Relaxed point defects in FePtCo2 (P4/mmm)

Each is one defect in a periodic cell, named by the atoms that it adds and removes. Nearby atoms may have rearranged, and its site needn't be the most stable one. Unless it was free, the lattice is the bulk crystal's, which may come from another functional.

Cu in place of one Fe atom (Co32CuFe15Pt16, net moment 111.7 μB), relaxed in r2SCAN:
64
Lattice="-7.3162 -7.3162 0 7.3162 -7.3162 0 0 7.3162 7.4384" pbc="T T T"
Fe 0 -10.964 0
Pt -1.826 -9.142 0
Pt 1.826 -9.142 0
Fe -3.648 -7.316 0
Fe 0 -7.316 0
Fe 3.648 -7.316 0
Pt -5.493 -5.493 0
Pt -1.826 -5.49 0
Pt 1.826 -5.49 0
Pt 5.493 -5.493 0
Fe -3.658 -3.658 0
Fe 0 -3.668 0
Fe 3.658 -3.658 0
Pt -1.823 -1.823 0
Pt 1.823 -1.823 0
Cu 0 0 0
Co 0 -12.797 1.856
Co 0 -9.146 1.86
Co -5.48 -7.316 1.856
Co -1.83 -7.316 1.86
Co 1.83 -7.316 1.86
Co 5.48 -7.316 1.856
Co -3.649 -5.481 1.864
Co 0 -5.486 1.86
Co 3.649 -5.481 1.864
Co -1.835 -3.668 1.864
Co 1.835 -3.668 1.864
Co -5.481 -3.649 1.864
Co 5.481 -3.649 1.864
Co -3.668 -1.835 1.864
Co 0 -1.836 1.856
Co 3.668 -1.835 1.864
Fe 0 -7.316 3.693
Pt -1.824 -5.492 3.729
Pt 1.824 -5.492 3.729
Fe -3.658 -3.658 3.719
Fe 0 -3.658 3.719
Fe 3.658 -3.658 3.719
Pt -5.492 -1.824 3.729
Pt -1.824 -1.824 3.709
Pt 1.824 -1.824 3.709
Pt 5.492 -1.824 3.729
Fe -3.658 0 3.719
Fe 0 0 3.746
Fe 3.658 0 3.719
Pt -1.824 1.824 3.709
Pt 1.824 1.824 3.709
Fe 0 3.658 3.719
Co 0 -5.48 5.582
Co -1.835 -3.649 5.574
Co 1.835 -3.649 5.574
Co -3.649 -1.835 5.574
Co 0 -1.83 5.578
Co 3.649 -1.835 5.574
Co -5.48 0 5.582
Co -1.83 0 5.578
Co 1.83 0 5.578
Co 5.48 0 5.582
Co -3.649 1.835 5.574
Co 0 1.83 5.578
Co 3.649 1.835 5.574
Co -1.835 3.649 5.574
Co 1.835 3.649 5.574
Co 0 5.48 5.582

Cu in place of one Co atom (Co31CuFe16Pt16, net moment 112.6 μB), relaxed in r2SCAN:
64
Lattice="-7.3162 -7.3162 0 7.3162 -7.3162 0 0 7.3162 7.4384" pbc="T T T"
Pt -1.809 -12.801 0.014
Pt -5.465 -9.138 0.003
Pt -1.843 -9.149 0.004
Pt 1.852 -9.149 0.003
Pt 5.472 -9.138 0.004
Pt -5.499 -5.485 0.014
Pt -1.804 -5.485 0.012
Pt 1.812 -5.485 0.011
Co -1.835 -10.962 1.861
Co -3.655 -9.142 1.861
Co 0.005 -9.144 1.861
Co -5.475 -7.325 1.861
Co -1.831 -7.322 1.861
Co 1.838 -7.322 1.861
Cu -7.312 -5.484 1.861
Co -3.649 -5.484 1.861
Co 0.005 -5.485 1.861
Co 3.656 -5.486 1.861
Co -5.473 -3.645 1.861
Co -1.832 -3.649 1.861
Co 1.84 -3.648 1.861
Co -3.655 -1.826 1.861
Co 0.004 -1.827 1.861
Co -1.833 -0.008 1.861
Fe -3.643 -7.296 3.734
Fe 0.004 -7.339 3.736
Fe 3.65 -7.296 3.734
Pt -1.804 -5.485 3.71
Pt 1.812 -5.485 3.711
Fe -3.643 -3.675 3.734
Fe 3.65 -3.673 3.734
Fe 0.004 -3.631 3.735
Pt -5.465 -1.833 3.719
Pt -1.844 -1.821 3.718
Pt 1.851 -1.821 3.719
Pt 5.473 -1.832 3.718
Pt -1.809 1.832 3.708
Pt 1.817 1.831 3.708
Fe 0.004 -0.027 3.766
Fe 0.004 3.689 3.765
Co -1.826 -7.313 5.578
Co -3.654 -5.487 5.58
Co 0.004 -5.483 5.57
Co -5.48 -3.658 5.583
Co -1.828 -3.657 5.578
Co 1.836 -3.658 5.578
Co -7.313 -1.829 5.58
Co -3.654 -1.826 5.58
Co 0.003 -1.828 5.58
Co 3.662 -1.826 5.58
Co -5.483 0.004 5.578
Co -1.826 0.003 5.583
Co 1.834 0.004 5.583
Co -3.654 1.83 5.58
Co 0.004 1.833 5.59
Co -1.828 3.659 5.583
Fe 0.004 -7.343 7.394
Fe 0.004 -3.627 7.396
Fe -3.643 0.02 7.426
Fe 0.005 -0.023 7.424
Fe 3.65 0.021 7.427
Fe -3.643 3.642 7.426
Fe 3.65 3.643 7.427
Fe 0.004 3.686 7.425

Cu in place of one Pt atom (Co32CuFe16Pt15, net moment 113.8 μB), relaxed in r2SCAN:
64
Lattice="-7.3162 -7.3162 0 7.3162 -7.3162 0 0 7.3162 7.4384" pbc="T T T"
Pt -1.823 -12.803 0
Fe -3.654 -10.97 0
Fe 0.028 -11.002 0
Pt 1.829 -9.151 0
Pt -5.487 -9.139 0
Pt -1.829 -9.145 0
Fe -7.289 -7.289 0
Fe -3.686 -7.289 0
Fe -0.004 -7.32 0
Fe 3.662 -7.32 0
Cu -5.487 -5.487 0
Pt -1.835 -5.487 0
Pt 1.829 -5.487 0
Fe -3.686 -3.686 0
Fe -0.004 -3.654 0
Pt -1.829 -1.829 0
Co -5.487 -7.279 1.835
Co -7.279 -5.487 1.835
Co -3.695 -5.487 1.835
Co -5.487 -3.695 1.835
Co -1.824 -10.975 1.858
Co 0.001 -9.15 1.858
Co -3.659 -9.14 1.858
Co -1.834 -7.316 1.858
Co 1.829 -7.323 1.852
Co -0.007 -5.487 1.852
Co 3.665 -5.487 1.852
Co -1.834 -3.659 1.858
Co 1.829 -3.651 1.852
Co -3.659 -1.834 1.858
Co 0.001 -1.824 1.858
Co -1.824 0.001 1.858
Fe 0.001 -10.975 3.714
Fe -3.659 -7.315 3.714
Fe 0.001 -7.315 3.725
Pt -1.829 -5.487 3.719
Pt 1.829 -5.487 3.695
Fe -3.659 -3.659 3.714
Fe 0.001 -3.659 3.725
Fe 3.657 -3.659 3.725
Pt -5.487 -1.829 3.719
Pt -1.829 -1.829 3.719
Pt 1.829 -1.829 3.719
Pt 5.487 -1.829 3.719
Fe -3.659 0.001 3.725
Fe 0.001 0.001 3.714
Pt -1.829 1.829 3.719
Pt 1.829 1.829 3.744
Co 0.001 -9.14 5.58
Co -1.824 -7.316 5.58
Co 1.829 -7.279 5.604
Co 0.037 -5.487 5.604
Co 3.621 -5.487 5.604
Co -1.824 -3.659 5.58
Co 1.829 -3.695 5.604
Co 5.482 -3.659 5.58
Co -3.659 -1.824 5.58
Co 0.001 -1.834 5.58
Co 3.657 -1.834 5.58
Co -1.834 0.001 5.58
Co 1.829 -0.007 5.586
Co -0.007 1.829 5.586
Co 3.665 1.829 5.586
Co 1.829 3.665 5.586
